Relaxed structures from a DFT study of SiMe3(NEt2) adsorbed on bare Co(0001)

They can include metastable forms and reference structures, such as a clean host or a free molecule. Learned potentials proposed many of the starting structures, and made any amorphous part.

A slab (C7Co112H19NSi, net moment 200 μB), relaxed in r2SCAN+rVV10 with the first 56 atoms held:
140
Lattice="13.0347 0 0 -6.5174 11.2884 0 0 0 27" pbc="T T F"
Co 3.724 0.537 5
Co 10.242 0.537 5
Co -0.466 1.344 5
Co 6.052 1.344 5
Co 1.862 2.15 5
Co 8.38 2.15 5
Co 4.19 2.957 5
Co 10.707 2.957 5
Co 0 3.763 5
Co 6.517 3.763 5
Co 2.328 4.569 5
Co 8.845 4.569 5
Co -1.862 5.375 5
Co 4.655 5.375 5
Co 0.466 6.182 5
Co 6.983 6.182 5
Co -3.724 6.988 5
Co 2.793 6.988 5
Co -1.397 7.794 5
Co 5.121 7.794 5
Co 0.931 8.601 5
Co 7.448 8.601 5
Co -3.259 9.407 5
Co 3.259 9.407 5
Co -0.931 10.213 5
Co 5.586 10.213 5
Co -5.121 11.02 5
Co 1.397 11.02 5
Co 5.121 0.269 7.001
Co 11.638 0.269 7.001
Co 0.931 1.075 7.001
Co 7.448 1.075 7.001
Co 3.259 1.881 7.001
Co 9.776 1.881 7.001
Co -0.931 2.688 7.001
Co 5.586 2.688 7.001
Co 1.397 3.494 7.001
Co 7.914 3.494 7.001
Co 3.724 4.3 7.001
Co 10.242 4.3 7.001
Co -0.466 5.107 7.001
Co 6.052 5.107 7.001
Co 1.862 5.913 7.001
Co 8.38 5.913 7.001
Co -2.328 6.719 7.001
Co 4.19 6.719 7.001
Co 0 7.526 7.001
Co 6.517 7.526 7.001
Co -4.19 8.332 7.001
Co 2.328 8.332 7.001
Co -1.862 9.138 7.001
Co 4.655 9.138 7.001
Co 0.466 9.945 7.001
Co 6.983 9.945 7.001
Co -3.724 10.751 7.001
Co 2.793 10.751 7.001
Co 3.733 0.542 9.053
Co 10.246 0.545 9.06
Co -0.462 1.354 9.057
Co 6.061 1.351 9.063
Co 1.871 2.161 9.058
Co 8.387 2.157 9.063
Co 4.199 2.964 9.062
Co 10.714 2.963 9.064
Co 0.007 3.769 9.063
Co 6.525 3.767 9.059
Co 2.336 4.576 9.063
Co 8.854 4.578 9.052
Co -1.857 5.382 9.051
Co 4.659 5.382 9.058
Co 0.475 6.185 9.057
Co 6.987 6.188 9.059
Co -3.727 7.017 9.094
Co 2.799 6.996 9.06
Co -1.383 7.803 9.054
Co 5.132 7.804 9.056
Co 0.943 8.61 9.058
Co 7.473 8.602 9.109
Co -3.267 9.394 9.112
Co 3.265 9.416 9.062
Co -0.928 10.219 9.055
Co 5.596 10.218 9.054
Co -5.116 11.029 9.057
Co 1.404 11.029 9.061
Co 5.131 0.279 10.98
Co 11.632 0.28 10.976
Co 0.931 1.098 10.97
Co 7.455 1.078 10.991
Co 3.266 1.894 10.982
Co 9.779 1.887 10.991
Co -0.928 2.693 10.991
Co 5.591 2.689 10.99
Co 1.401 3.502 10.991
Co 7.919 3.493 10.982
Co 3.728 4.304 10.988
Co 10.246 4.302 10.983
Co -0.457 5.107 10.985
Co 6.052 5.097 10.972
Co 1.868 5.913 10.99
Co 8.387 5.906 10.972
Co -2.311 6.713 10.96
Co 4.184 6.721 10.976
Co 0.023 7.522 10.966
Co 6.507 7.518 10.992
Co 2.334 8.336 10.99
Co -1.836 9.142 10.985
Co 4.653 9.144 10.975
Co 0.481 9.952 10.98
Co 6.975 9.965 10.983
Co -3.718 10.781 10.974
Co 2.798 10.757 10.99
Co -4.197 8.338 11.222
H -1.969 9.146 13.05
H 6.419 6.695 13.164
H 6.862 10.023 13.176
H -2.202 7.4 13.284
H -3.636 10.632 13.287
H 9.184 5.427 13.462
C -2.418 8.381 13.72
N -3.886 8.591 13.683
C -4.167 10.006 14.027
H 0.799 0.193 14.061
H 5.888 8.095 14.111
C -5.629 10.393 14.059
C 6.478 7.181 14.151
C 9.102 5.736 14.512
Si 8.252 7.384 14.683
H 5.985 6.495 14.849
H -0.61 8.417 14.847
H -2.93 5.704 14.943
H 6.885 10.008 14.936
H 8.497 4.976 15.016
H -3.721 10.255 14.999
C -1.68 8.493 15.05
H -1.853 9.446 15.55
H -1.945 7.686 15.734
C 8.244 7.906 16.486
H 7.718 8.848 16.653
H -3.793 8.001 16.913
H 7.714 7.139 17.059

A slab (C7Co112H19NSi, net moment 200 μB), relaxed in r2SCAN+rVV10 with the first 56 atoms held:
140
Lattice="13.0347 0 0 -6.5174 11.2884 0 0 0 27" pbc="T T F"
Co 3.724 0.537 5
Co 10.242 0.537 5
Co -0.466 1.344 5
Co 6.052 1.344 5
Co 1.862 2.15 5
Co 8.38 2.15 5
Co 4.19 2.957 5
Co 10.707 2.957 5
Co 0 3.763 5
Co 6.517 3.763 5
Co 2.328 4.569 5
Co 8.845 4.569 5
Co -1.862 5.375 5
Co 4.655 5.375 5
Co 0.466 6.182 5
Co 6.983 6.182 5
Co -3.724 6.988 5
Co 2.793 6.988 5
Co -1.397 7.794 5
Co 5.121 7.794 5
Co 0.931 8.601 5
Co 7.448 8.601 5
Co -3.259 9.407 5
Co 3.259 9.407 5
Co -0.931 10.213 5
Co 5.586 10.213 5
Co -5.121 11.02 5
Co 1.397 11.02 5
Co 5.121 0.269 7.001
Co 11.638 0.269 7.001
Co 0.931 1.075 7.001
Co 7.448 1.075 7.001
Co 3.259 1.881 7.001
Co 9.776 1.881 7.001
Co -0.931 2.688 7.001
Co 5.586 2.688 7.001
Co 1.397 3.494 7.001
Co 7.914 3.494 7.001
Co 3.724 4.3 7.001
Co 10.242 4.3 7.001
Co -0.466 5.107 7.001
Co 6.052 5.107 7.001
Co 1.862 5.913 7.001
Co 8.38 5.913 7.001
Co -2.328 6.719 7.001
Co 4.19 6.719 7.001
Co 0 7.526 7.001
Co 6.517 7.526 7.001
Co -4.19 8.332 7.001
Co 2.328 8.332 7.001
Co -1.862 9.138 7.001
Co 4.655 9.138 7.001
Co 0.466 9.945 7.001
Co 6.983 9.945 7.001
Co -3.724 10.751 7.001
Co 2.793 10.751 7.001
Co 3.727 0.543 9.069
Co 10.248 0.545 9.065
Co -0.461 1.351 9.06
Co 6.059 1.352 9.058
Co 1.868 2.16 9.06
Co 8.387 2.157 9.064
Co 4.197 2.965 9.061
Co 10.714 2.962 9.063
Co 0.007 3.769 9.064
Co 6.524 3.77 9.065
Co 2.335 4.577 9.064
Co 8.852 4.574 9.063
Co -1.854 5.38 9.06
Co 4.662 5.383 9.064
Co 0.473 6.187 9.061
Co 6.989 6.188 9.063
Co -3.718 6.993 9.057
Co 2.801 6.994 9.064
Co -1.391 7.806 9.067
Co 5.126 7.801 9.064
Co 0.941 8.607 9.061
Co 7.453 8.607 9.056
Co -3.247 9.418 9.08
Co 3.266 9.414 9.064
Co -0.925 10.216 9.07
Co 5.591 10.221 9.061
Co -5.109 11.026 9.067
Co 1.404 11.027 9.061
Co 5.133 0.283 10.977
Co 11.641 0.273 10.99
Co 0.925 1.089 10.977
Co 7.456 1.081 10.987
Co 3.263 1.897 10.981
Co 9.78 1.884 10.991
Co -0.929 2.693 10.99
Co 5.591 2.696 10.988
Co 1.4 3.5 10.989
Co 7.918 3.496 10.989
Co 3.728 4.308 10.991
Co 10.246 4.297 10.987
Co -0.461 5.109 10.989
Co 6.054 5.11 10.991
Co 1.869 5.916 10.991
Co 8.381 5.911 10.984
Co -2.322 6.713 10.976
Co 4.194 6.723 10.992
Co 0.014 7.522 10.982
Co 6.516 7.528 10.986
Co -4.195 8.324 10.969
Co 2.334 8.335 10.989
Co -1.849 9.134 11.023
Co 4.655 9.141 10.991
Co 6.976 9.948 10.976
Co 0.48 9.951 10.981
Co -3.727 10.761 11.017
Co 2.8 10.755 10.99
H -1.898 9.006 13.008
H -3.446 10.873 13.039
H 9.216 6.396 13.491
H -5.028 10.298 13.607
H 6.729 8.291 13.878
C -4.017 10.547 13.947
H -1.343 11.27 13.93
C -1.988 9.201 14.132
H -0.04 10.105 14.135
H 1.936 1.296 14.366
N -3.369 9.368 14.471
C -1.055 10.355 14.456
C 9.325 6.421 14.583
H -1.612 8.278 14.58
H -2.672 6.171 14.813
C 2.419 0.461 14.882
C 6.963 8.331 14.947
H 8.698 5.622 14.99
H 3.406 0.782 15.215
Si -4.253 8.074 15.263
H 6.59 9.282 15.336
H 6.395 7.533 15.432
H -1.048 10.559 15.529
H 1.825 0.211 15.763
C -3.894 8.121 17.097
H -2.821 8.034 17.288
H -4.234 9.058 17.543
H 8.646 7.299 17.619

A slab (C7Co112H19NSi, net moment 199.9 μB), relaxed in r2SCAN+rVV10 with the first 56 atoms held:
140
Lattice="13.0347 0 0 -6.5174 11.2884 0 0 0 27" pbc="T T F"
Co 3.724 0.537 5
Co 10.242 0.537 5
Co -0.466 1.344 5
Co 6.052 1.344 5
Co 1.862 2.15 5
Co 8.38 2.15 5
Co 4.19 2.957 5
Co 10.707 2.957 5
Co 0 3.763 5
Co 6.517 3.763 5
Co 2.328 4.569 5
Co 8.845 4.569 5
Co -1.862 5.375 5
Co 4.655 5.375 5
Co 0.466 6.182 5
Co 6.983 6.182 5
Co -3.724 6.988 5
Co 2.793 6.988 5
Co -1.397 7.794 5
Co 5.121 7.794 5
Co 0.931 8.601 5
Co 7.448 8.601 5
Co -3.259 9.407 5
Co 3.259 9.407 5
Co -0.931 10.213 5
Co 5.586 10.213 5
Co -5.121 11.02 5
Co 1.397 11.02 5
Co 5.121 0.269 7.001
Co 11.638 0.269 7.001
Co 0.931 1.075 7.001
Co 7.448 1.075 7.001
Co 3.259 1.881 7.001
Co 9.776 1.881 7.001
Co -0.931 2.688 7.001
Co 5.586 2.688 7.001
Co 1.397 3.494 7.001
Co 7.914 3.494 7.001
Co 3.724 4.3 7.001
Co 10.242 4.3 7.001
Co -0.466 5.107 7.001
Co 6.052 5.107 7.001
Co 1.862 5.913 7.001
Co 8.38 5.913 7.001
Co -2.328 6.719 7.001
Co 4.19 6.719 7.001
Co 0 7.526 7.001
Co 6.517 7.526 7.001
Co -4.19 8.332 7.001
Co 2.328 8.332 7.001
Co -1.862 9.138 7.001
Co 4.655 9.138 7.001
Co 0.466 9.945 7.001
Co 6.983 9.945 7.001
Co -3.724 10.751 7.001
Co 2.793 10.751 7.001
Co 3.731 0.547 9.061
Co 10.25 0.544 9.063
Co -0.458 1.35 9.065
Co 6.06 1.352 9.061
Co 1.869 2.157 9.064
Co 8.387 2.157 9.064
Co 4.197 2.964 9.065
Co 10.715 2.961 9.06
Co 0.008 3.767 9.061
Co 6.524 3.77 9.064
Co 2.336 4.575 9.064
Co 8.85 4.574 9.059
Co -1.857 5.386 9.066
Co 4.662 5.382 9.065
Co 0.474 6.187 9.056
Co 6.988 6.189 9.061
Co -3.714 6.992 9.069
Co 2.802 6.994 9.063
Co -1.396 7.803 9.08
Co 5.127 7.801 9.065
Co 0.94 8.608 9.056
Co 7.455 8.607 9.058
Co -3.247 9.415 9.071
Co 3.268 9.414 9.063
Co -0.927 10.217 9.068
Co 5.593 10.22 9.064
Co -5.114 11.027 9.061
Co 1.405 11.028 9.06
Co 5.126 0.285 10.982
Co 11.643 0.272 10.991
Co 0.933 1.081 10.99
Co 7.453 1.08 10.988
Co 3.263 1.887 10.989
Co 9.78 1.882 10.99
Co -0.927 2.689 10.99
Co 5.59 2.695 10.991
Co 1.404 3.495 10.991
Co 7.917 3.496 10.988
Co 3.729 4.304 10.992
Co 10.242 4.29 10.976
Co -0.455 5.101 10.975
Co 6.053 5.109 10.99
Co 1.87 5.913 10.986
Co 8.373 5.91 10.98
Co -2.325 6.714 11.016
Co 4.195 6.722 10.992
Co 0.02 7.527 10.969
Co 6.518 7.528 10.988
Co -4.199 8.338 10.977
Co 2.338 8.336 10.984
Co 4.661 9.142 10.99
Co -1.856 9.153 11.024
Co 0.478 9.954 10.976
Co 6.984 9.95 10.987
Co -3.727 10.762 10.981
Co 2.803 10.757 10.988
H -2.557 6.875 13.039
H -1.748 9.163 13.011
H 1.46 8.883 13.507
H -1.25 5.814 13.606
H 1.132 5.763 13.87
C -1.985 6.552 13.947
H -3.979 8.472 13.921
C -1.874 8.984 14.134
H -3.652 10.188 14.13
H 9.594 5.018 14.359
N -1.308 7.713 14.474
C -3.346 9.189 14.45
C 1.386 8.949 14.6
H -1.279 9.781 14.586
H 1.065 9.963 14.846
C -2.975 5.861 14.878
C 0.979 5.936 14.941
H 2.396 8.819 15.001
H -3.759 6.54 15.211
H 0.362 5.12 15.326
Si 0.254 7.621 15.268
H 1.957 5.862 15.423
H -3.529 9.088 15.523
H -2.456 5.478 15.759
C 0.025 7.888 17.105
H -0.456 8.849 17.303
H -0.601 7.107 17.543
H 0.985 7.885 17.628

A slab (C7Co112H19NSi, net moment 199.9 μB), relaxed in r2SCAN+rVV10 with the first 56 atoms held:
140
Lattice="13.0347 0 0 -6.5174 11.2884 0 0 0 27" pbc="T T F"
Co 3.724 0.537 5
Co 10.242 0.537 5
Co -0.466 1.344 5
Co 6.052 1.344 5
Co 1.862 2.15 5
Co 8.38 2.15 5
Co 4.19 2.957 5
Co 10.707 2.957 5
Co 0 3.763 5
Co 6.517 3.763 5
Co 2.328 4.569 5
Co 8.845 4.569 5
Co -1.862 5.375 5
Co 4.655 5.375 5
Co 0.466 6.182 5
Co 6.983 6.182 5
Co -3.724 6.988 5
Co 2.793 6.988 5
Co -1.397 7.794 5
Co 5.121 7.794 5
Co 0.931 8.601 5
Co 7.448 8.601 5
Co -3.259 9.407 5
Co 3.259 9.407 5
Co -0.931 10.213 5
Co 5.586 10.213 5
Co -5.121 11.02 5
Co 1.397 11.02 5
Co 5.121 0.269 7.001
Co 11.638 0.269 7.001
Co 0.931 1.075 7.001
Co 7.448 1.075 7.001
Co 3.259 1.881 7.001
Co 9.776 1.881 7.001
Co -0.931 2.688 7.001
Co 5.586 2.688 7.001
Co 1.397 3.494 7.001
Co 7.914 3.494 7.001
Co 3.724 4.3 7.001
Co 10.242 4.3 7.001
Co -0.466 5.107 7.001
Co 6.052 5.107 7.001
Co 1.862 5.913 7.001
Co 8.38 5.913 7.001
Co -2.328 6.719 7.001
Co 4.19 6.719 7.001
Co 0 7.526 7.001
Co 6.517 7.526 7.001
Co -4.19 8.332 7.001
Co 2.328 8.332 7.001
Co -1.862 9.138 7.001
Co 4.655 9.138 7.001
Co 0.466 9.945 7.001
Co 6.983 9.945 7.001
Co -3.724 10.751 7.001
Co 2.793 10.751 7.001
Co 3.731 0.545 9.064
Co 10.249 0.544 9.064
Co -0.457 1.349 9.06
Co 6.059 1.352 9.064
Co 1.87 2.155 9.061
Co 8.386 2.157 9.064
Co 4.198 2.962 9.064
Co 10.712 2.961 9.06
Co 0.005 3.774 9.066
Co 6.524 3.77 9.065
Co 2.337 4.575 9.056
Co 8.85 4.576 9.061
Co -1.852 5.38 9.069
Co 4.664 5.382 9.063
Co 0.466 6.191 9.079
Co 6.989 6.189 9.065
Co -3.718 6.995 9.058
Co 2.803 6.996 9.056
Co -1.385 7.802 9.071
Co 5.13 7.802 9.063
Co 0.935 8.604 9.068
Co 7.455 8.608 9.064
Co -3.252 9.414 9.061
Co 3.267 9.416 9.06
Co -0.924 10.223 9.061
Co 5.594 10.22 9.063
Co -5.113 11.025 9.065
Co 1.404 11.028 9.061
Co 5.125 0.275 10.989
Co 11.642 0.27 10.99
Co 0.935 1.077 10.99
Co 7.452 1.082 10.991
Co 3.266 1.882 10.991
Co 9.779 1.884 10.989
Co -0.93 2.677 10.976
Co 5.591 2.692 10.992
Co 1.407 3.489 10.975
Co 7.915 3.496 10.99
Co 3.732 4.301 10.986
Co 10.235 4.298 10.98
Co -0.463 5.101 11.016
Co 6.057 5.11 10.992
Co 1.882 5.915 10.969
Co 8.38 5.915 10.989
Co -2.337 6.725 10.977
Co 4.2 6.723 10.984
Co 0.006 7.541 11.024
Co 6.523 7.529 10.99
Co -4.189 8.338 10.987
Co 2.34 8.342 10.977
Co -1.865 9.15 10.981
Co 4.665 9.145 10.988
Co 6.988 9.948 10.991
Co 0.471 9.96 10.982
Co -3.722 10.757 10.99
Co 2.798 10.756 10.988
H -0.683 5.259 13.042
H 0.106 7.555 13.008
H 3.324 7.313 13.513
H 0.635 4.211 13.607
H 3.021 4.189 13.86
C -0.106 4.943 13.949
H -2.117 6.845 13.923
C -0.017 7.376 14.131
H -1.805 8.564 14.129
H -1.547 3.396 14.369
N 0.562 6.111 14.472
C -1.489 7.568 14.45
C 3.242 7.376 14.605
H 0.573 8.179 14.581
C -1.087 4.244 14.885
C 2.87 4.357 14.932
H 2.906 8.387 14.85
H 4.251 7.261 15.012
H -1.876 4.917 15.219
H 2.265 3.533 15.318
Si 2.125 6.033 15.266
H 3.851 4.296 15.41
H -1.67 7.467 15.523
H -0.562 3.868 15.765
C 1.892 6.287 17.104
H 1.4 7.241 17.308
H 1.275 5.497 17.538
H 2.851 6.291 17.628

A slab (C7Co112H19NSi, net moment 200 μB), relaxed in r2SCAN+rVV10 with the first 56 atoms held:
140
Lattice="13.0347 0 0 -6.5174 11.2884 0 0 0 27" pbc="T T F"
Co 3.724 0.537 5
Co 10.242 0.537 5
Co -0.466 1.344 5
Co 6.052 1.344 5
Co 1.862 2.15 5
Co 8.38 2.15 5
Co 4.19 2.957 5
Co 10.707 2.957 5
Co 0 3.763 5
Co 6.517 3.763 5
Co 2.328 4.569 5
Co 8.845 4.569 5
Co -1.862 5.375 5
Co 4.655 5.375 5
Co 0.466 6.182 5
Co 6.983 6.182 5
Co -3.724 6.988 5
Co 2.793 6.988 5
Co -1.397 7.794 5
Co 5.121 7.794 5
Co 0.931 8.601 5
Co 7.448 8.601 5
Co -3.259 9.407 5
Co 3.259 9.407 5
Co -0.931 10.213 5
Co 5.586 10.213 5
Co -5.121 11.02 5
Co 1.397 11.02 5
Co 5.121 0.269 7.001
Co 11.638 0.269 7.001
Co 0.931 1.075 7.001
Co 7.448 1.075 7.001
Co 3.259 1.881 7.001
Co 9.776 1.881 7.001
Co -0.931 2.688 7.001
Co 5.586 2.688 7.001
Co 1.397 3.494 7.001
Co 7.914 3.494 7.001
Co 3.724 4.3 7.001
Co 10.242 4.3 7.001
Co -0.466 5.107 7.001
Co 6.052 5.107 7.001
Co 1.862 5.913 7.001
Co 8.38 5.913 7.001
Co -2.328 6.719 7.001
Co 4.19 6.719 7.001
Co 0 7.526 7.001
Co 6.517 7.526 7.001
Co -4.19 8.332 7.001
Co 2.328 8.332 7.001
Co -1.862 9.138 7.001
Co 4.655 9.138 7.001
Co 0.466 9.945 7.001
Co 6.983 9.945 7.001
Co -3.724 10.751 7.001
Co 2.793 10.751 7.001
Co 10.712 2.969 9.05
Co 2.336 4.573 9.048
Co 0.936 8.607 9.049
Co -0.921 10.214 9.047
Co 3.728 0.538 9.06
Co 10.248 0.547 9.061
Co -0.461 1.349 9.059
Co 6.058 1.344 9.051
Co 1.865 2.154 9.055
Co 8.382 2.164 9.072
Co 4.193 2.959 9.051
Co 0.001 3.772 9.053
Co 6.523 3.767 9.08
Co 8.844 4.571 9.082
Co -1.864 5.416 9.11
Co 4.67 5.38 9.063
Co 0.477 6.188 9.053
Co 6.992 6.184 9.072
Co -3.699 6.977 9.137
Co 2.806 6.998 9.051
Co -1.408 7.783 9.108
Co 5.129 7.802 9.052
Co 7.472 8.601 9.062
Co -3.254 9.409 9.058
Co 3.266 9.419 9.062
Co 5.595 10.219 9.059
Co -5.114 11.027 9.058
Co 1.405 11.027 9.056
Co 5.128 0.26 10.973
Co 11.64 0.273 10.987
Co 0.933 1.075 10.985
Co 7.452 1.074 10.979
Co 3.257 1.878 10.983
Co 9.773 1.886 10.98
Co -0.93 2.682 10.975
Co 5.557 2.652 10.966
Co 1.408 3.483 10.969
Co 7.906 3.497 11.049
Co 3.724 4.301 10.971
Co 10.275 4.301 10.973
Co -0.436 5.1 10.977
Co 6.041 5.098 11.032
Co 1.888 5.916 10.961
Co 8.349 5.893 11.043
Co 4.196 6.72 10.976
Co 0.032 7.542 10.97
Co 6.511 7.566 10.956
Co -4.172 8.331 11.028
Co 2.339 8.344 10.978
Co 4.656 9.144 10.987
Co -1.874 9.163 11.001
Co 0.459 9.948 10.968
Co 6.982 9.956 10.973
Co -3.719 10.762 10.989
Co 2.796 10.761 10.989
Co -2.287 6.72 11.323
C 7.345 4.783 12.654
H 7.704 3.845 13.12
H -0.257 4.805 13.13
H 6.33 4.961 13.066
H 7.976 5.595 13.053
H 0.031 7.412 13.184
Si -2.583 8.563 13.157
N -1.977 6.881 13.506
H 7.929 8.167 13.527
C -0.554 6.821 13.909
H -4.574 9.799 13.893
H -0.479 9.766 13.908
C 0.016 5.421 14.002
H 1.106 5.461 14.04
C -4.29 8.745 13.967
H -1.918 10.774 14.024
H -2.628 4.979 14.136
H 9.188 6.236 14.134
C -1.535 9.762 14.18
C -2.809 6.031 14.383
H -0.338 4.88 14.881
H -0.418 7.332 14.87
H -4.22 8.489 15.029
H -1.63 9.517 15.245
C -2.623 6.265 15.879
H -2.739 7.319 16.137
H -1.649 5.938 16.24
H 9.653 5.701 16.424

The free adsorbate (C7H19NSi), relaxed in r2SCAN+rVV10:
28
C7H19NSi
Si -0.597 -0.832 0.205
C -2.252 -1.09 -0.635
H -2.115 -1.301 -1.698
H -2.916 -0.229 -0.552
H -2.767 -1.946 -0.189
C 0.323 -2.459 0.113
H 0.447 -2.805 -0.915
H 1.31 -2.416 0.577
H -0.256 -3.22 0.643
C -0.898 -0.409 2.008
H 0.044 -0.361 2.56
H -1.524 -1.168 2.485
H -1.401 0.551 2.135
C -1.334 2.238 -0.529
C 0.111 1.816 -0.315
N 0.355 0.4 -0.573
C 1.717 0.129 -1.014
C 2.791 0.376 0.044
H -1.428 3.319 -0.408
H -1.672 1.967 -1.53
H -2.007 1.772 0.192
H 0.744 2.389 -1.004
H 0.422 2.112 0.7
H 1.779 -0.905 -1.357
H 1.929 0.756 -1.891
H 2.793 1.418 0.371
H 2.619 -0.25 0.923
H 3.785 0.148 -0.347

A slab (C7Co112H19NSi, net moment 186.6 μB), relaxed in rev-vdW-DF2 with the first 56 atoms held:
140
Lattice="13.0856 0 0 -6.5428 11.3324 0 0 0 27.1053" pbc="T T F"
Co 3.738 0.539 5.019
Co 10.282 0.539 5.019
Co -0.468 1.349 5.019
Co 6.076 1.349 5.019
Co 1.869 2.158 5.019
Co 8.413 2.158 5.019
Co 4.206 2.969 5.019
Co 10.749 2.969 5.019
Co 0 3.778 5.019
Co 6.542 3.778 5.019
Co 2.337 4.587 5.019
Co 8.879 4.587 5.019
Co -1.869 5.396 5.019
Co 4.673 5.396 5.019
Co 0.468 6.206 5.019
Co 7.01 6.206 5.019
Co -3.739 7.015 5.019
Co 2.804 7.015 5.019
Co -1.402 7.824 5.019
Co 5.141 7.824 5.019
Co 0.935 8.634 5.019
Co 7.477 8.634 5.019
Co -3.272 9.444 5.019
Co 3.272 9.444 5.019
Co -0.935 10.253 5.019
Co 5.608 10.253 5.019
Co -5.141 11.063 5.019
Co 1.402 11.063 5.019
Co 5.141 0.27 7.028
Co 11.683 0.27 7.028
Co 0.935 1.079 7.028
Co 7.477 1.079 7.028
Co 3.272 1.888 7.028
Co 9.814 1.888 7.028
Co -0.935 2.698 7.028
Co 5.608 2.698 7.028
Co 1.402 3.508 7.028
Co 7.945 3.508 7.028
Co 3.738 4.317 7.028
Co 10.282 4.317 7.028
Co -0.468 5.127 7.028
Co 6.076 5.127 7.028
Co 1.869 5.936 7.028
Co 8.413 5.936 7.028
Co -2.337 6.745 7.028
Co 4.206 6.745 7.028
Co 0 7.555 7.028
Co 6.542 7.555 7.028
Co -4.206 8.364 7.028
Co 2.337 8.364 7.028
Co -1.869 9.174 7.028
Co 4.673 9.174 7.028
Co 0.468 9.984 7.028
Co 7.01 9.984 7.028
Co -3.739 10.793 7.028
Co 2.804 10.793 7.028
Co 3.747 0.54 9.073
Co 10.288 0.54 9.075
Co -0.461 1.351 9.072
Co 6.084 1.35 9.076
Co 1.878 2.16 9.073
Co 8.42 2.159 9.076
Co 4.215 2.969 9.075
Co 10.757 2.967 9.076
Co 0.008 3.777 9.076
Co 6.551 3.777 9.075
Co 2.345 4.587 9.076
Co 8.888 4.587 9.072
Co -1.862 5.395 9.071
Co 4.68 5.397 9.074
Co 0.476 6.205 9.073
Co 7.017 6.207 9.073
Co -3.735 7.027 9.087
Co 2.811 7.016 9.075
Co -1.394 7.828 9.071
Co 5.149 7.826 9.074
Co 0.944 8.636 9.072
Co 7.493 8.633 9.096
Co -3.27 9.436 9.097
Co 3.278 9.445 9.075
Co -0.93 10.253 9.076
Co 5.615 10.253 9.073
Co -5.134 11.062 9.074
Co 1.409 11.065 9.075
Co 5.152 0.281 11.014
Co 11.685 0.277 11.014
Co 0.939 1.092 11.009
Co 7.486 1.082 11.021
Co 3.28 1.897 11.018
Co 9.82 1.891 11.021
Co -0.928 2.7 11.021
Co 5.616 2.701 11.022
Co 1.41 3.511 11.022
Co 7.952 3.507 11.019
Co 3.746 4.32 11.02
Co 10.29 4.314 11.018
Co -0.457 5.125 11.019
Co 6.08 5.122 11.012
Co 1.877 5.936 11.021
Co 8.421 5.926 11.007
Co -2.32 6.733 10.996
Co 4.206 6.746 11.016
Co 6.538 7.549 11.019
Co 0.019 7.551 11.005
Co 2.343 8.367 11.021
Co -1.849 9.179 11.022
Co 4.673 9.177 11.014
Co 0.483 9.988 11.014
Co 7.006 9.995 11.014
Co -3.73 10.815 11.01
Co 2.811 10.796 11.021
Co -4.21 8.364 11.097
H -2.022 9.259 13.075
H 6.672 6.859 13.32
H 6.91 9.941 13.381
H -3.714 10.678 13.406
H -2.122 7.525 13.492
H 9.503 5.535 13.656
C -2.351 8.535 13.872
N -3.807 8.674 14.004
C -4.173 10.083 14.231
H 0.712 0.122 14.254
C -5.663 10.367 14.266
C 6.698 7.102 14.401
H 6.011 7.941 14.575
C 9.423 5.805 14.724
H -0.423 8.726 14.815
H 6.298 6.22 14.929
Si 8.463 7.397 14.962
H -2.646 5.837 15.142
C -1.482 8.82 15.099
H 8.881 4.986 15.224
H 6.932 9.96 15.162
H -3.714 10.469 15.163
H -1.634 9.835 15.49
H -1.68 8.101 15.908
C 8.439 7.856 16.791
H 7.934 8.816 16.976
H -3.633 7.925 17.212
H 7.894 7.085 17.358
